Relaxed structures: AuGa2 on ZnSe(110)

The contact is strained to fit the semiconductor's face, in one or more orientations, and the learned potential PET-MAD chose the terminations. DFT then relaxed each cell, with the semiconductor's middle held.

A periodic cell with two interfaces (Au24Ga55Se65Zn62), relaxed in r2SCAN:
206
Lattice="-8.0145 5.6671 0 -4.0073 -11.3342 0 1.1654 4.5945 39.142" pbc="T T T"
Zn -6.011 -8.501 0
Se -8.014 -7.084 0
Se -4.007 -7.084 0
Zn -10.018 -2.834 0
Zn -6.011 -2.834 0
Zn -2.004 -2.834 0
Se -8.014 -1.417 0
Se -4.007 -1.417 0
Zn -6.011 2.834 0
Se -8.014 4.25 0
Zn -8.014 -5.667 2.004
Zn -4.007 -5.667 2.004
Se -10.018 -4.25 2.004
Se -6.011 -4.25 2.004
Se -2.004 -4.25 2.004
Zn -8.014 0 2.004
Zn -4.007 0 2.004
Se -6.011 1.417 2.004
Se -2.004 1.417 2.004
Zn -8.015 5.667 2.004
Zn -6.011 -8.501 4.007
Se -8.014 -7.084 4.007
Se -4.007 -7.084 4.007
Zn -10.018 -2.834 4.007
Zn -6.011 -2.834 4.007
Zn -2.004 -2.834 4.007
Se -8.014 -1.417 4.007
Se -4.007 -1.417 4.007
Zn -6.011 2.834 4.007
Se -8.014 4.25 4.007
Zn -8.014 -5.667 6.011
Zn -4.007 -5.667 6.011
Se -10.018 -4.25 6.011
Se -6.011 -4.25 6.011
Se -2.004 -4.25 6.011
Zn -8.014 0 6.011
Zn -4.007 0 6.011
Se -6.011 1.417 6.011
Se -2.004 1.417 6.011
Zn -8.015 5.667 6.011
Zn -6.017 -8.49 8.02
Se -8.02 -7.069 8.022
Se -4.006 -7.093 8.021
Zn -5.993 -2.84 8.02
Zn -1.997 -2.813 7.992
Se -8.019 -1.46 7.959
Se -3.992 -1.419 7.992
Zn -5.997 2.827 8.014
Se -8.005 4.249 8.008
Zn -10.032 -2.869 8.05
Zn -8 -0.023 9.92
Zn -4.054 -5.707 10.035
Zn -8.013 -5.62 10.01
Se -2.009 -4.306 9.955
Se -6.006 -4.236 10.028
Zn -3.939 -0.054 10.023
Se -5.966 1.344 9.958
Zn -8.014 5.673 10.005
Se -10.048 -4.237 10.1
Se -1.979 1.467 10.071
Se -8.089 -1.537 11.822
Se -7.984 4.072 11.877
Se -3.874 -1.481 11.982
Zn -5.921 2.669 12.023
Se -3.973 4.254 11.988
Ga -1.99 -3.077 12.106
Zn -5.923 -2.882 12.1
Se -4.071 -6.893 12.176
Zn -10.182 -2.871 12.216
Ga -1.962 2.78 12.261
Ga -7.977 -0.048 13.778
Ga -5.808 1.396 14.079
Ga -8.275 5.171 14.134
Ga -7.842 -5.754 14.209
Ga -4.253 -5.048 14.195
Ga -10.797 -4.125 14.311
Au -1.814 -4.042 14.409
Au -6.415 -3.65 14.455
Ga -1.812 1.697 14.486
Ga -2.549 -1.491 14.786
Ga -5.777 -1.183 14.902
Ga -8.787 -2.742 15.174
Au -5.926 4.782 15.395
Au -3.907 0.544 15.566
Au -5.864 -6.439 15.867
Ga -7.224 2.527 15.921
Ga -3.844 3.2 16.086
Au -4.21 -8.648 16.226
Ga -9.152 -0.398 16.17
Ga -1.792 -3.297 16.91
Au -7.73 -4.287 17.008
Ga -3.609 -5.688 17.057
Ga -6.452 6.819 17.147
Au -6.501 0.181 17.176
Au -8.139 4.723 17.247
Ga -5.962 -2.387 17.258
Ga -2.866 -1.003 17.541
Ga -4.048 1.332 18.094
Au -3.933 -3.348 18.426
Au -2.085 3.103 18.388
Ga -5.914 -5.561 18.49
Au -10.846 -2.081 18.548
Ga -7.562 2.138 18.57
Ga -8.486 -0.54 18.776
Ga -1.317 0.599 18.98
Ga -4.848 5.969 19.058
Ga -7.763 -2.939 19.366
Ga -6.793 4.368 19.525
Ga -1.808 -4.06 19.716
Ga -3.988 3.697 19.967
Ga -5.576 1.08 20.078
Au -3.467 -0.646 20.168
Ga -5.448 -2.449 20.485
Ga -0.701 2.746 20.554
Ga -10.056 -3.592 20.667
Ga -2.541 -6.428 20.813
Ga -6.511 -4.965 20.895
Ga -1.364 -1.842 21.141
Au -7.874 5.93 21.225
Ga -7.308 -0.288 21.278
Ga -3.912 -4.17 21.757
Au -4.841 -6.522 22.105
Au -4.917 2.64 22.087
Au -9.1 1.347 22.266
Ga -8.351 -4.011 22.529
Ga -3.024 0.946 22.45
Ga -4.191 -1.522 22.702
Ga -3.451 4.627 22.781
Ga -9.329 -1.598 22.922
Ga -6.393 4.705 22.964
Au -6.689 -1.997 23.107
Au -0.917 2.217 23.219
Ga -6.891 1.885 23.473
Au -8.665 3.728 23.946
Ga -2.833 -3.423 24.052
Au -5.07 0.372 24.488
Ga -3.277 -7.557 24.594
Ga -6.615 -4.004 24.729
Au -4.761 5.944 24.72
Ga -2.017 4.116 24.846
Au -4.411 -5.243 25
Ga -1.077 0.469 24.953
Au -9.547 0.144 25.051
Ga -3.021 -1.003 25.185
Ga -7.217 -0.702 25.327
Ga -6.924 5.084 25.646
Zn -4.873 1.598 26.715
Zn -8.851 -4.117 26.916
Ga -4.876 -3.886 27.04
Se -10.819 -2.603 27.049
Zn -8.939 1.687 26.956
Se -2.776 3.007 26.998
Zn -0.696 1.529 27.193
Se -6.887 3.131 27.166
Se -6.911 -2.403 27.265
Se -2.917 -2.394 27.303
Zn -2.825 -6.768 29.009
Se -4.877 0.459 29.042
Zn -2.86 4.505 28.989
Se -4.87 -5.337 29.078
Se -8.898 0.387 29.102
Se -4.831 5.961 29.075
Se -0.822 0.273 29.249
Zn -6.822 4.522 29.19
Zn -2.927 -0.965 29.274
Zn -6.855 -0.948 29.256
Zn -4.874 -3.921 31.121
Se -6.866 -2.495 31.141
Zn -8.883 1.758 31.125
Zn -4.824 1.771 31.118
Se -2.827 3.198 31.094
Zn -4.858 7.395 31.084
Se -6.835 8.868 31.084
Se -2.88 -2.503 31.164
Zn -0.818 1.796 31.156
Se -6.854 3.138 31.181
Zn -2.842 -6.74 33.131
Se -4.845 -5.323 33.131
Zn -6.849 -1.073 33.131
Zn -2.842 -1.073 33.131
Se -8.853 0.344 33.131
Se -4.845 0.344 33.131
Se -0.838 0.344 33.131
Zn -6.849 4.594 33.131
Zn -2.842 4.594 33.131
Se -4.845 6.011 33.131
Zn -4.845 -3.906 35.135
Se -6.849 -2.489 35.135
Se -2.842 -2.489 35.135
Zn -8.853 1.761 35.135
Zn -4.845 1.761 35.135
Zn -0.838 1.761 35.135
Se -6.849 3.178 35.135
Se -2.842 3.178 35.135
Zn -4.845 7.428 35.135
Se -6.849 8.845 35.135
Zn -2.842 -6.74 37.138
Se -4.845 -5.323 37.138
Zn -6.849 -1.073 37.138
Zn -2.842 -1.073 37.138
Se -8.853 0.344 37.138
Se -4.845 0.344 37.138
Se -0.838 0.344 37.138
Zn -6.849 4.594 37.138
Zn -2.842 4.594 37.138
Se -4.845 6.011 37.138
